Relaxed structures: amorphous SiO2/HfO2 with an oxide layer of 50% Be and 50% Yb

Each slab has the added oxide between SiO2 below and HfO2 above. Learned potentials melted, quenched and relaxed it. DFT then relaxed only its middle, for up to 12 steps.

A slab (Be4Hf24O106Si24Yb4), relaxed in r2SCAN:
162
Lattice="10.5 0 0 0 10.5 0 0 0 28" pbc="T T F"
O 4.412 6.795 5.085
O 7.144 5.593 5.186
O 6.762 8.245 5.224
O 9.366 8.758 5.233
O 7.743 0.365 5.419
O 1.712 7.989 5.415
O 1.966 5.513 5.621
Si 6.051 6.814 5.6
O 9.973 4.476 5.667
Si 2.872 6.86 5.806
Si 7.913 9.271 5.814
O 7.751 3.126 5.964
Si 8.308 4.665 5.99
O 5.55 1.588 6.094
Si 0.274 8.526 6.053
Si 7.18 1.645 6.294
Si 0.908 4.649 6.527
O 0.64 10.018 6.544
O 3.124 0.401 6.645
O 1.903 3.441 7.05
Si 4.538 0.977 7.212
O 5.881 6.712 7.212
O 10.245 7.582 7.253
O 8.402 5.485 7.387
O 3.268 7.054 7.383
Si 1.796 0.036 7.515
O 7.734 9.245 7.462
O 4.245 4.676 7.587
O 7.498 1.3 7.872
O 0.429 5.288 7.959
Si 4.544 6.226 7.97
Si 9.655 6.299 8.038
Si 3.195 3.532 8.062
O 5.365 10.351 8.063
O 4.045 2.17 8.17
O 1.057 1.199 8.41
Si 6.973 10.341 8.421
O 2.264 9.379 8.561
O 4.666 6.222 9.535
O 2.775 3.895 9.596
O 9.386 6.419 9.595
O 7.331 10.436 10.01
Si 1.89 9.388 10.109
O 0.184 9.555 10.231
Yb 0.341 1.431 10.356
Be 5.791 6.508 10.439
O 2.688 8.15 10.71
O 7.037 5.725 10.797
Be 7.628 1.27 10.937
Si 8.454 6.37 10.914
O 2.269 0.24 10.958
O 1.346 5.594 11.023
O 5.491 7.933 11.012
O 8.362 8.037 11.025
Si 2.202 4.204 11.056
O 8.912 2.022 11.298
O 1.23 2.946 11.428
Si 9.724 8.854 11.384
Si 3.994 8.041 11.666
Be 3.477 0.271 11.926
O 6.511 1.268 12
O 0.344 7.892 12.018
O 9.429 5.806 12.135
Yb 6.699 9.375 12.077
Si 0.521 6.296 12.199
O 4.243 9.524 12.329
O 3.076 4.228 12.432
O 9.045 9.943 12.359
O 3.937 1.518 12.692
O 3.681 6.909 12.725
O 0.296 1.074 13.204
Si 5.485 1.51 13.236
O 6.937 7.744 13.308
Hf 9.183 2.365 13.414
Yb 2.017 2.425 13.504
Be 10.099 10.265 13.503
O 1.103 5.993 13.684
O 5.84 0.175 14.114
O 5.75 2.866 14.055
O 0.098 3.509 14.063
O 8.06 4.117 14.075
Hf 3.22 5.556 14.109
O 5.606 5.425 14.2
O 10.415 9.118 14.381
Si 6.2 6.989 14.477
Si 6.547 4.12 14.666
Yb 9.852 5.344 14.91
O 8.501 1.295 14.957
O 2.87 3.659 14.957
O 4.862 7.771 14.954
O 3.117 0.464 15.32
Hf 4.677 9.659 15.418
O 7.305 6.777 15.64
Si 10.217 8.736 15.871
O 2.853 5.936 15.983
O 6.664 4.254 16.268
O 10.081 7.178 16.26
O 8.821 9.293 16.627
O 0.319 4.874 16.695
O 6.325 9.581 16.74
Hf 7.734 0.82 16.753
O 6.047 1.795 16.78
Hf 2.273 4.206 16.775
O 0.826 9.51 16.828
O 1.336 2.188 16.961
Hf 2.371 0.379 17.171
O 3.721 9.228 17.176
Hf 7.624 7.671 17.384
O 8.675 2.979 17.487
Si 7.569 4.181 17.616
O 8.347 5.606 17.818
O 3.736 3.636 17.93
O 9.175 0.679 18.25
Hf 5.116 2.4 18.445
Hf 10.454 2.354 18.417
Hf 10.39 6.101 18.373
O 3.835 0.814 18.494
Hf 5.165 9.602 18.543
Hf 10.203 9.43 18.585
O 9.048 7.782 18.764
O 6.271 7.883 18.803
O 1.089 0.574 18.946
O 6.571 3.898 18.859
O 0.868 4.194 18.93
O 1.039 7.659 18.893
O 6.426 0.607 18.985
O 5.152 2.412 20.592
O 10.406 2.411 20.568
O 5.152 5.911 20.591
O 10.405 5.91 20.568
O 5.151 9.411 20.592
O 10.405 9.41 20.568
O 2.434 2.404 20.777
O 7.679 2.413 20.776
O 2.433 5.906 20.775
O 7.679 5.911 20.776
O 2.434 9.407 20.778
O 7.677 9.412 20.778
Hf 1.32 0.656 21.056
Hf 6.564 0.662 21.073
Hf 1.32 4.155 21.053
Hf 6.564 4.161 21.074
Hf 1.319 7.657 21.053
Hf 6.564 7.66 21.074
Hf 3.9 2.405 22.175
Hf 9.156 2.41 22.156
Hf 3.899 5.905 22.173
Hf 9.156 5.909 22.156
Hf 3.9 9.405 22.175
Hf 9.155 9.41 22.156
O 5.195 0.659 22.548
O 10.447 0.66 22.524
O 5.195 4.159 22.549
O 10.45 4.157 22.524
O 5.195 7.657 22.549
O 10.449 7.661 22.523
O 2.751 0.655 22.596
O 8.008 0.663 22.591
O 2.752 4.156 22.591
O 8.01 4.162 22.592
O 2.752 7.655 22.592
O 8.01 7.66 22.59

A slab (Be4Hf24O106Si24Yb4), relaxed in r2SCAN:
162
Lattice="10.5 0 0 0 10.5 0 0 0 28" pbc="T T F"
O 4.008 6.889 5.076
O 0.987 2.714 5.214
O 1.86 5.415 5.202
O 1.375 8.033 5.26
O 0.278 0.039 5.406
O 5.607 4.732 5.446
O 6.736 7.254 5.46
O 9.162 8.438 5.614
Si 2.464 6.873 5.672
O 5.872 1.86 5.797
Si 0.933 4.253 5.835
Si 5.41 6.345 5.77
O 9.908 4.815 5.941
Si 0.179 8.973 5.913
Si 1.073 1.298 6.065
O 6.916 9.828 6.059
O 2.594 0.757 6.286
Si 6.163 3.413 6.263
O 7.766 3.491 6.282
Si 7.649 8.38 6.251
Si 6.219 0.589 6.794
Si 8.824 4.387 7.081
O 2.664 7.051 7.292
O 1.383 4.031 7.365
O 5.21 6.527 7.368
O 4.829 0.07 7.49
O 0.377 8.959 7.511
O 0.527 1.597 7.595
Si 3.307 0.58 7.741
O 5.564 3.476 7.764
O 8.032 5.595 7.761
O 7.292 1.156 7.906
O 7.77 8.082 7.862
Si 3.836 6.4 8.219
Si 0.557 3.048 8.344
O 9.531 3.603 8.322
O 3.46 4.846 8.342
O 3.392 2.081 8.364
Si 4.21 3.451 8.628
O 2.446 10.055 8.704
Si 7.954 6.802 8.802
Si 0.915 9.592 8.919
O 4.115 7.255 9.536
Si 6.994 1.05 9.573
O 9.306 6.861 9.672
O 0.252 0.206 9.843
O 5.394 0.932 9.947
O 1.173 3.115 9.857
O 6.781 6.633 9.897
O 1.097 8.303 9.895
O 1.12 5.746 10.105
O 7.489 2.478 10.207
O 4.489 3.323 10.217
Si 0.244 7.073 10.403
Si 5.368 7.131 10.563
O 7.573 10.4 10.648
Si 1.208 4.358 10.93
Si 4.59 1.894 11.029
O 5.605 8.491 11.33
O 4.943 5.833 11.454
O 3.266 1.257 11.638
Be 6.658 9.488 11.583
Yb 1.237 0.398 11.71
Si 7.25 2.675 11.809
O 2.593 4.383 11.814
O 10.405 4.28 11.861
O 10.294 7.293 11.946
Be 8.494 0.129 12.181
O 5.728 2.256 12.196
Si 3.592 5.575 12.284
O 2.709 6.936 12.294
O 7.77 4.069 12.412
O 9.857 10.062 12.368
O 8.366 1.701 12.548
Yb 8.629 6.021 12.571
Be 10.317 8.701 12.88
O 7.356 9.62 13.034
O 1.48 9.123 13.056
O 0.947 2.034 13.332
Hf 9.633 3.133 13.397
O 6.925 7.051 13.59
Si 2.285 7.825 13.562
O 4.145 5.418 13.797
O 9.264 8.036 14.091
Si 7.684 8.431 14.117
O 9.491 5.093 14.2
O 3.579 8.149 14.529
O 1.404 7.122 14.737
Hf 2.32 1.856 14.817
Be 4.407 4.431 14.859
Yb 5.3 6.998 15.079
O 3.381 0.303 15.201
O 9.407 2.544 15.198
O 3.728 3.151 15.262
Yb 10.087 6.521 15.657
O 7.108 8.45 15.663
O 5.343 5.009 15.966
Hf 2.404 8.392 16.358
O 1.2 1.911 16.461
O 0.763 4.958 16.605
O 0.392 8.496 16.632
O 6.007 1.587 16.775
O 4.857 8.633 16.753
Hf 4.46 0.169 16.921
Hf 10.01 3.299 16.854
O 8.637 4.824 17.085
Hf 4.856 3.446 17.205
O 2.741 6.862 17.377
O 2.643 10.027 17.607
O 3.646 1.816 17.77
Hf 6.648 8.535 17.81
O 8.848 2.174 17.906
O 8.409 7.314 17.86
O 8.157 9.93 18.046
O 3.413 4.331 18.055
Hf 1.786 5.35 18.24
Hf 1.779 1.374 18.308
Hf 7.221 1.372 18.343
Hf 9.877 8.744 18.284
Hf 7.782 5.501 18.642
O 0.798 3.283 18.715
O 6.317 3.459 18.685
O 6.164 6.744 18.7
O 5.74 10.268 18.669
O 0.374 6.875 18.827
O 0.401 10.431 18.809
O 4.207 1.607 20.394
O 9.457 1.61 20.383
O 4.206 5.106 20.395
O 9.46 5.112 20.38
O 4.203 8.614 20.395
O 9.457 8.62 20.38
O 1.488 1.611 20.586
O 6.735 1.608 20.588
O 1.489 5.108 20.582
O 6.735 5.111 20.581
O 1.486 8.612 20.587
O 6.732 8.611 20.582
Hf 0.374 3.359 20.865
Hf 5.621 3.359 20.875
Hf 0.376 6.86 20.864
Hf 5.62 6.86 20.875
Hf 0.372 10.363 20.868
Hf 5.618 10.36 20.878
Hf 2.958 1.607 21.98
Hf 8.212 1.609 21.971
Hf 2.957 5.106 21.978
Hf 8.211 5.111 21.965
Hf 2.956 8.609 21.981
Hf 8.21 8.611 21.967
O 9.505 3.361 22.336
O 9.508 6.863 22.333
O 9.506 10.363 22.343
O 1.81 3.36 22.402
O 4.255 3.355 22.351
O 7.065 3.363 22.396
O 1.813 6.857 22.396
O 4.255 6.858 22.351
O 7.066 6.862 22.395
O 1.81 10.361 22.402
O 4.254 10.359 22.356
O 7.064 10.358 22.4

A slab (Be4Hf24O106Si24Yb4), relaxed in r2SCAN:
162
Lattice="10.5 0 0 0 10.5 0 0 0 28" pbc="T T F"
O 7.545 0.778 5.069
O 10.329 0.141 5.186
O 1.851 8.677 5.297
O 4.796 1.503 5.413
O 2.401 5.958 5.515
O 2.276 0.732 5.563
O 6.737 3.185 5.581
Si 8.825 0.057 5.798
Si 6.364 1.635 5.826
O 4.416 7.71 5.798
O 8.548 8.969 5.793
Si 1.202 10.078 5.891
O 6.147 5.694 5.993
Si 2.773 7.508 5.951
O 2.776 3.269 6.073
Si 3.366 1.736 6.18
O 0.393 4.509 6.529
Si 2.027 4.667 6.483
Si 6.69 4.343 6.694
O 9.346 6.672 6.734
Si 5.548 6.995 6.755
Si 8.456 7.984 7.059
O 8.212 4.478 7.237
O 8.913 0.657 7.33
Si 9.656 5.201 7.345
O 6.854 7.806 7.267
O 6.475 1.238 7.409
O 0.888 9.844 7.481
O 2.497 7.604 7.55
O 3.584 1.217 7.696
O 5.593 3.934 7.836
O 2.55 5.073 7.971
O 4.798 6.534 8.115
Si 7.773 1.135 8.392
O 9.142 8.653 8.363
Si 3.217 6.475 8.461
Si 0.05 9.358 8.783
O 10.115 5.268 8.892
O 7.514 2.566 9.171
Si 3.85 1.231 9.283
Si 6.036 3.31 9.28
O 7.798 0.071 9.616
O 10.492 0.209 9.676
O 0.708 8.205 9.701
O 4.679 10.459 9.72
O 4.738 2.525 9.762
O 0.169 2.808 9.842
O 2.391 1.47 9.996
O 2.893 6.825 10.012
Si 10.293 4.34 10.191
Si 0.836 1.409 10.346
O 6.287 4.46 10.425
Si 1.948 7.982 10.714
O 8.896 4.313 11.008
O 2.727 9.314 11.022
O 0.893 5.04 11.135
Si 7.543 10.282 11.191
O 6.733 8.88 11.4
Si 7.434 4.689 11.524
Yb 4.561 9.919 11.666
O 6.593 0.911 11.799
O 0.589 1.22 11.965
O 7.423 6.278 12.023
Be 6.441 7.492 11.952
O 8.9 10.269 12.131
O 1.371 7.607 12.222
O 4.052 1.207 12.541
Si 1.222 4.926 12.714
O 5.117 7.365 12.765
Si 10.182 0.331 12.959
O 7.253 3.92 12.972
O 1.494 3.395 13.1
O 2.635 5.635 13.07
Yb 6.003 2.036 13.402
O 4.592 3.761 13.581
O 10.448 5.489 13.607
Si 1.731 8.499 13.55
O 0.586 9.655 13.611
Hf 3.117 2.408 13.652
Hf 4.411 5.71 13.806
O 3.212 9.117 13.77
Yb 8.15 5.735 14.038
O 9.836 1.191 14.418
O 6.064 10.246 14.5
Be 0.167 6.646 14.593
Yb 4.946 8.482 14.745
O 6.301 6.434 14.929
O 1.341 7.57 14.871
O 1.929 1.591 15.079
O 4.381 1.665 15.236
O 7.098 2.088 15.272
O 9.345 6.989 15.274
O 3.708 6.667 15.381
Si 0.443 1.269 15.637
O 8.144 4.772 16.145
Be 2.31 6.968 16.119
Hf 6.189 0.576 16.311
Hf 8.493 2.846 16.331
O 4.875 4.381 16.537
O 4.44 9.78 16.521
O 0.964 0.058 16.615
O 10.487 2.559 16.591
O 7.93 10.216 16.638
Hf 3.173 0.989 16.681
O 1.015 5.602 16.686
Hf 6.179 5.843 16.863
Hf 9.51 6.265 17.114
O 2.401 8.004 17.422
O 2.517 2.648 17.613
O 7.703 7.112 17.59
O 4.891 1.656 17.705
O 5.06 7.121 17.743
O 7.707 2.422 17.963
Hf 1.16 4.11 18.022
O 10.044 7.906 18.009
Hf 4.367 3.53 18.183
Hf 8.135 9.058 18.182
Hf 0.971 9.277 18.19
Hf 4.28 8.763 18.269
O 9.791 4.807 18.595
O 6.19 9.748 18.601
O 6.316 4.592 18.692
O 2.814 4.891 18.742
O 2.771 10.267 18.674
O 9.722 10.247 18.774
Be 7.471 3.55 18.898
O 0.988 3.689 20.336
O 4.489 3.688 20.333
O 7.992 3.69 20.331
O 0.981 8.94 20.328
O 4.49 8.938 20.328
O 8 8.94 20.328
O 0.988 0.967 20.523
O 4.489 0.964 20.524
O 7.991 0.967 20.52
O 0.987 6.215 20.525
O 4.488 6.213 20.525
O 7.989 6.216 20.52
Hf 2.736 5.099 20.818
Hf 6.239 5.1 20.815
Hf 9.737 5.098 20.816
Hf 9.739 10.348 20.814
Hf 2.736 10.353 20.812
Hf 6.242 10.351 20.81
Hf 0.988 2.433 21.918
Hf 4.49 2.436 21.915
Hf 7.991 2.434 21.914
Hf 0.986 7.687 21.913
Hf 4.489 7.686 21.912
Hf 7.991 7.686 21.911
O 2.739 1.287 22.339
O 6.24 1.286 22.338
O 9.739 1.283 22.341
O 2.739 3.729 22.291
O 6.241 3.728 22.286
O 9.735 3.726 22.29
O 2.737 6.54 22.34
O 6.239 6.538 22.339
O 9.736 6.534 22.341
O 2.735 8.979 22.28
O 6.242 8.979 22.28
O 9.74 8.978 22.291

A slab (Be4Hf24O106Si24Yb4), relaxed in r2SCAN:
162
Lattice="10.5 0 0 0 10.5 0 0 0 28" pbc="T T F"
O 3.939 5.173 5.093
O 6.318 6.711 5.07
O 8.316 8.392 5.248
O 1.421 1.264 5.323
O 9.181 1.003 5.39
O 1.202 4.577 5.388
O 3.978 0.631 5.524
O 0.269 9.429 5.524
O 8.992 4.563 5.586
O 10.44 6.802 5.596
O 5.67 9.144 5.556
O 6.534 1.057 5.748
Si 5.37 5.598 5.761
Si 6.825 8.054 5.831
Si 0.126 0.5 5.907
O 6.305 4.277 5.918
Si 2.709 4.539 5.98
Si 9.786 8.22 5.955
Si 10.389 5.257 6.069
Si 5.329 0.082 6.199
Si 2.78 1.459 6.193
O 3.137 3.019 6.277
Si 7.97 1.132 6.471
Si 7.769 4.099 6.576
O 8.038 2.604 7.106
O 4.993 6.322 7.162
O 2.613 5.385 7.364
O 0.086 0.824 7.519
O 7.034 8.044 7.46
O 9.595 8.329 7.57
O 8.042 10.459 7.583
O 2.591 0.856 7.694
O 10.423 5.112 7.703
O 5.168 0.045 7.822
O 7.86 4.992 7.926
Si 8.206 8.943 8.149
Si 3.793 6.082 8.205
Si 1.27 0.757 8.62
O 3.181 7.54 8.653
Si 9.235 4.966 8.795
O 1.381 9.66 9.053
Si 4.958 0.195 9.37
O 4.138 5.205 9.486
Si 2.6 8.718 9.597
O 4.733 1.761 9.733
O 8.372 8.92 9.736
O 9.453 3.686 9.776
O 8.907 6.22 9.788
O 3.806 9.75 9.925
O 1.292 1.654 9.988
O 6.302 10.315 10.166
O 7.675 2.025 10.632
O 6.185 6.308 10.633
Si 4.906 5.34 10.9
Si 7.778 6.201 10.975
O 2.129 8.096 11.013
Si 8.557 3.309 11.094
Si 4.83 2.333 11.241
O 5.386 3.823 11.239
Si 7.01 0.703 11.31
Si 8.706 8.882 11.32
Si 1.804 1.568 11.573
O 7.884 4.708 11.601
O 10.257 9.029 11.598
O 3.304 2.283 11.753
O 8.144 7.471 11.911
O 1.846 0.03 12.003
O 8.003 10.177 12.037
O 3.894 5.726 12.089
Si 1.289 8.983 12.098
O 5.782 1.374 12.204
O 9.268 2.83 12.438
O 1.162 2.516 12.68
Be 0.052 3.567 13.103
O 0.773 4.959 13.207
Yb 2.82 4.002 13.359
Be 3.794 6.686 13.355
O 1.464 8.42 13.56
O 5.086 7.335 13.87
Be 8.857 2.625 13.967
O 4.654 3.467 14.193
O 3.037 5.884 14.457
O 8.031 1.575 14.573
O 9.777 3.596 14.673
Yb 5.419 5.396 15.003
Yb 5.907 1.982 15.051
Hf 0.576 5.071 15.176
O 6.637 10.077 15.297
O 6.972 3.963 15.388
O 1.978 3.721 15.499
Hf 5.187 8.599 15.507
Yb 1.731 9.13 15.502
O 3.484 10.411 15.477
Be 2.967 6.422 16.046
O 3.345 7.901 15.978
Hf 8.307 0.294 16.189
O 10.094 9.697 16.21
O 6.006 6.99 16.416
O 1.4 6.32 16.64
O 9.589 5.272 16.668
Hf 8.328 3.661 16.805
O 4.091 5.343 16.761
O 9.642 2.102 16.935
O 4.553 2.194 16.857
O 7.106 1.777 17.112
Hf 3.083 3.619 17.213
O 5.128 9.487 17.364
Hf 3.484 0.234 17.451
O 1.797 9.607 17.713
O 2.148 1.801 17.766
O 8.092 9.711 17.916
O 6.904 4.181 18.155
Hf 10.352 9.376 18.227
Hf 0.224 5.712 18.321
Hf 5.649 5.941 18.347
O 1.581 4.197 18.381
Hf 0.375 2.374 18.496
Hf 5.785 2.443 18.518
O 7.206 7.106 18.735
Hf 6.432 8.849 18.707
O 4.444 3.96 18.916
O 9.63 4.017 18.915
O 10.042 7.52 18.877
O 4.656 0.765 19.045
O 4.643 7.503 19.025
O 10.011 0.625 19.051
O 0.501 2.292 20.602
O 5.752 2.293 20.604
O 0.502 5.801 20.6
O 5.752 5.798 20.604
O 0.504 9.299 20.601
O 5.753 9.299 20.604
O 3.225 2.302 20.798
O 8.474 2.303 20.797
O 3.225 5.801 20.799
O 8.473 5.802 20.796
O 3.225 9.301 20.797
O 8.476 9.3 20.797
Hf 4.34 0.551 21.087
Hf 9.59 0.552 21.085
Hf 4.339 4.052 21.09
Hf 9.588 4.053 21.087
Hf 4.34 7.553 21.087
Hf 9.59 7.551 21.085
Hf 1.754 2.299 22.186
Hf 7.005 2.299 22.188
Hf 1.753 5.8 22.186
Hf 7.005 5.801 22.188
Hf 1.754 9.3 22.186
Hf 7.006 9.3 22.187
O 0.461 0.551 22.558
O 2.902 0.551 22.611
O 5.712 0.552 22.56
O 8.153 0.55 22.61
O 0.462 4.053 22.556
O 2.902 4.05 22.614
O 5.712 4.05 22.562
O 8.153 4.052 22.614
O 8.153 7.549 22.612
O 0.461 7.553 22.558
O 2.902 7.55 22.612
O 5.712 7.554 22.56

A slab (Be4Hf24O106Si24Yb4), relaxed in r2SCAN:
162
Lattice="10.5 0 0 0 10.5 0 0 0 29" pbc="T T F"
O 1.486 5.811 5.384
O 2.027 2.975 5.64
O 1.448 0.438 5.677
O 0.643 8.482 5.74
O 9.312 0.175 6.058
O 3.98 1.221 6.055
O 10.128 4.132 6.136
Si 1.259 4.335 6.097
O 6.756 0.891 6.22
Si 1.515 7.2 6.293
O 5.111 9.277 6.301
Si 0.287 9.986 6.299
Si 2.407 1.551 6.373
O 3.102 7.544 6.506
Si 5.26 0.381 6.626
Si 8.188 0.898 7.032
Si 4.492 8.036 7.184
O 7.865 5.227 7.313
O 8.543 2.497 7.359
Si 9.067 4.085 7.392
O 5.612 6.841 7.38
O 1.867 4.511 7.6
O 0.76 6.857 7.699
O 0.387 9.993 7.923
O 2.063 1.444 8.004
O 5.217 0.581 8.226
Si 6.961 6.324 8.179
O 8.077 10.421 8.378
Si 0.943 5.465 8.52
O 10.018 4.666 8.643
O 7.754 7.709 8.611
O 4.125 8.691 8.641
Si 0.948 0.635 8.924
Si 7.762 9.171 9.334
Si 4.861 9.972 9.334
O 6.68 5.627 9.593
O 10.353 1.515 9.72
O 1.654 5.75 9.9
O 6.25 9.402 9.963
O 1.64 10.108 10.067
O 4.093 0.375 10.515
O 8.865 9.129 10.476
Si 7.074 5.79 11.134
Be 2.054 9.07 11.14
Si 10.455 1.725 11.342
O 8.23 4.747 11.538
Si 1.706 6.025 11.485
O 10.258 3.275 11.623
Si 3.001 0.848 11.677
O 1.498 1.496 11.719
O 2.203 7.579 11.672
Be 8.589 8.371 11.684
O 5.608 5.562 11.801
O 7.606 7.173 11.848
O 2.625 4.748 12.008
O 0.165 5.851 12.027
O 9.384 0.878 12.246
Si 9.658 4.578 12.3
O 2.781 9.898 12.438
O 3.625 2.161 12.522
Si 3.174 3.638 13.067
O 8.953 8.85 13.112
Si 5.484 5.427 13.388
Si 9.066 10.429 13.521
O 4.53 4.223 13.761
O 9.568 4.466 13.902
Yb 3.312 8.445 13.907
O 6.949 5.083 13.974
O 5.169 6.883 14.119
Yb 7.803 7.176 14.085
O 7.584 0.138 14.245
O 2.383 6.557 14.152
O 2.231 3.832 14.426
O 10.372 0.127 14.51
O 4.983 9.591 14.804
Be 10.176 5.397 14.871
O 9.631 6.854 14.962
Si 2.33 5.314 15.153
Si 6.482 9.958 15.284
Be 7.08 4.388 15.373
O 7.066 8.422 15.715
O 0.866 5.474 15.927
O 2.063 8.682 15.934
O 6.893 3.074 16.035
Si 10.416 0.394 16.125
O 7.139 5.644 16.327
Yb 5.39 6.916 16.326
Hf 0.346 7.604 16.304
O 9.42 1.612 16.38
O 3.421 5.584 16.369
O 6.695 0.198 16.732
O 9.907 9.397 16.679
O 1.324 0.673 16.976
Hf 7.741 1.999 17.361
O 4.118 7.81 17.833
O 9.399 7.126 17.851
Yb 7.893 9.031 17.896
Hf 2.561 9.149 17.869
O 3.693 0.337 18.038
O 1.256 3.717 18.006
O 1.515 7.19 18.009
O 3.745 3.604 18.088
O 8.819 3.771 18.088
Hf 2.406 2.02 18.23
Hf 7.922 5.581 18.22
O 6.609 7.226 18.226
Hf 2.476 5.315 18.297
O 8.573 0.404 18.487
O 6.147 2.003 18.992
O 1.031 9.298 19.202
O 6.43 4.953 19.314
Hf 10.29 3.702 19.52
O 6.262 9.316 19.472
Hf 10.112 0.291 19.638
Hf 5.048 0.358 19.552
O 1.005 1.822 19.574
Hf 5.067 3.638 19.569
Hf 0.026 7.295 19.582
Hf 5.136 7.581 19.569
O 1.042 5.479 19.77
O 3.849 5.643 19.838
O 9.063 5.647 19.998
O 9.133 8.891 20.021
O 3.759 9.064 20.031
O 3.709 1.987 20.061
O 9.117 2.138 20.162
O 4.952 0.3 21.674
O 10.199 0.309 21.662
O 4.956 3.802 21.671
O 10.201 3.807 21.665
O 4.956 7.295 21.677
O 10.204 7.304 21.666
O 2.425 0.295 21.858
O 7.672 0.31 21.866
O 2.426 3.794 21.86
O 7.674 3.812 21.87
O 2.43 7.293 21.865
O 7.674 7.306 21.869
Hf 8.787 9.059 22.149
Hf 3.542 2.046 22.151
Hf 8.787 2.059 22.15
Hf 3.544 5.543 22.155
Hf 8.789 5.558 22.154
Hf 3.542 9.046 22.156
Hf 0.952 0.297 23.246
Hf 0.953 3.795 23.249
Hf 6.204 0.305 23.259
Hf 6.203 3.805 23.261
Hf 0.954 7.295 23.25
Hf 6.205 7.302 23.264
O 4.909 2.054 23.628
O 10.16 2.055 23.622
O 4.906 5.546 23.636
O 10.158 5.553 23.628
O 4.906 9.052 23.635
O 10.156 9.058 23.62
O 2.101 2.043 23.672
O 7.352 2.056 23.681
O 2.099 5.542 23.673
O 7.351 5.558 23.687
O 2.097 9.045 23.673
O 7.349 9.056 23.678

A slab (Be4Hf24O106Si24Yb4), relaxed in r2SCAN:
162
Lattice="10.5 0 0 0 10.5 0 0 0 28" pbc="T T F"
O 3.78 10.468 5.017
O 1.109 0.936 5.095
O 9.047 0.356 5.306
O 6.567 9.819 5.275
O 8.426 7.992 5.434
Si 2.573 0.771 5.776
Si 8.095 9.594 5.808
Si 10.237 1.318 5.93
O 10.096 2.97 5.941
O 6.473 6.124 5.932
Si 5.128 10.182 5.941
O 3.135 2.263 6.115
O 8.878 5.301 6.179
Si 7.968 6.648 6.289
O 5.051 3.951 6.46
O 5.435 1.147 6.622
O 4.681 8.892 6.826
Si 4.541 2.48 6.911
Si 9.962 4.317 6.903
Si 5.628 5.337 7.083
O 0.673 5.413 7.182
O 2.347 10.496 7.212
O 8.275 9.634 7.42
O 10.433 0.871 7.485
O 2.32 7.533 7.601
O 4.578 6.407 7.691
Si 3.906 7.888 7.839
O 7.896 7.128 7.858
Si 0.96 6.769 8.076
O 10.276 7.886 8.064
Si 1.273 0.52 8.316
O 9.624 3.639 8.35
O 6.603 4.826 8.281
Si 8.754 8.41 8.372
O 4.354 2.448 8.517
O 1.871 1.82 9.067
O 4.036 8.575 9.319
Si 3.102 2.775 9.462
O 2.569 4.261 9.484
O 0.951 9.944 9.454
O 1.172 6.353 9.664
Si 9.184 3.497 9.93
Si 6.603 5.023 9.895
O 8.498 8.576 9.91
O 8.549 2.026 10.292
O 8.102 4.628 10.319
O 5.429 4.124 10.474
Si 2.251 5.475 10.519
O 6.256 6.468 10.566
O 3.616 6.272 10.764
Si 3.819 8.87 10.899
O 3.684 2.416 10.978
O 10.386 3.76 10.985
Si 1.11 9.869 11.056
Be 5.316 2.859 11.172
O 4.123 10.442 11.2
O 2.225 8.729 11.386
Si 8.599 9.04 11.407
Si 5.003 6.494 11.632
O 7.664 10.323 11.623
O 1.674 0.764 11.669
Si 7.795 1.457 11.653
O 10.151 9.627 11.686
O 6.332 2.041 11.825
Si 3.252 1.108 11.88
O 4.802 8.106 11.914
O 1.795 4.973 12.021
Si 0.255 4.498 12.417
O 8.464 8.063 12.654
O 9.905 5.77 12.817
O 8.75 1.634 12.968
O 5.053 5.687 13.005
Be 9.674 7.181 13.28
O 3.462 1.544 13.383
O 0.155 3.364 13.633
Be 9.184 2.782 13.909
Yb 9.323 9.959 13.977
O 10.442 8.121 14.227
O 0.59 0.221 14.531
Be 4.336 1.028 14.614
O 5.754 1.503 14.698
Yb 1.719 1.986 14.819
Yb 3.961 5.435 14.807
Yb 1.759 8.918 14.96
O 8.167 2.993 15.086
O 3.237 0.221 15.411
O 8.024 0.312 15.447
Si 7.147 1.719 15.401
O 3.043 3.619 15.371
O 3.017 7.2 15.355
O 1.709 1.916 17
O 6.938 1.982 17.02
O 4.403 5.395 17.035
O 1.774 8.912 17.04
O 7.111 5.422 17.151
O 9.58 5.377 17.242
O 7.098 8.758 17.227
O 9.558 8.855 17.218
O 9.444 1.854 17.331
O 1.902 5.389 17.261
O 4.247 1.884 17.359
Hf 3.005 3.632 17.449
O 4.271 8.903 17.355
Hf 3.11 0.144 17.509
Hf 8.325 3.696 17.497
Hf 3.026 7.139 17.463
Hf 8.314 10.497 17.53
Hf 8.255 7.089 17.648
Hf 0.416 1.872 18.698
Hf 0.483 5.374 18.71
Hf 5.688 5.367 18.683
Hf 0.45 8.9 18.707
Hf 5.699 8.859 18.735
Hf 5.668 1.903 18.751
O 1.578 0.146 18.883
O 6.817 0.169 18.861
O 1.556 3.569 18.926
O 6.858 3.614 18.898
O 1.562 7.2 18.918
O 4.32 3.714 19.139
O 4.315 7.043 19.128
O 6.834 7.08 19.06
O 4.335 0.138 19.212
O 9.566 0.072 19.182
O 9.548 3.658 19.153
O 9.559 7.129 19.19
O 0.207 1.875 20.829
O 5.46 1.875 20.835
O 0.211 5.371 20.828
O 5.46 5.376 20.836
O 0.21 8.872 20.829
O 5.463 8.872 20.834
O 2.935 1.877 21.031
O 8.181 1.876 21.023
O 2.933 5.378 21.03
O 8.183 5.378 21.022
O 2.933 8.879 21.031
O 8.185 8.876 21.023
Hf 4.049 0.128 21.323
Hf 9.298 0.128 21.311
Hf 4.049 3.629 21.32
Hf 9.297 3.627 21.309
Hf 4.047 7.129 21.322
Hf 9.299 7.127 21.31
Hf 1.462 1.876 22.416
Hf 6.715 1.874 22.417
Hf 1.461 5.375 22.416
Hf 6.716 5.377 22.417
Hf 1.46 8.876 22.417
Hf 6.717 8.873 22.417
O 0.169 0.126 22.784
O 2.608 0.127 22.846
O 5.423 0.126 22.792
O 7.864 0.125 22.839
O 0.168 3.627 22.784
O 2.609 3.627 22.844
O 5.421 3.629 22.792
O 7.862 3.627 22.836
O 0.167 7.127 22.784
O 2.607 7.127 22.845
O 5.421 7.131 22.791
O 7.864 7.125 22.84
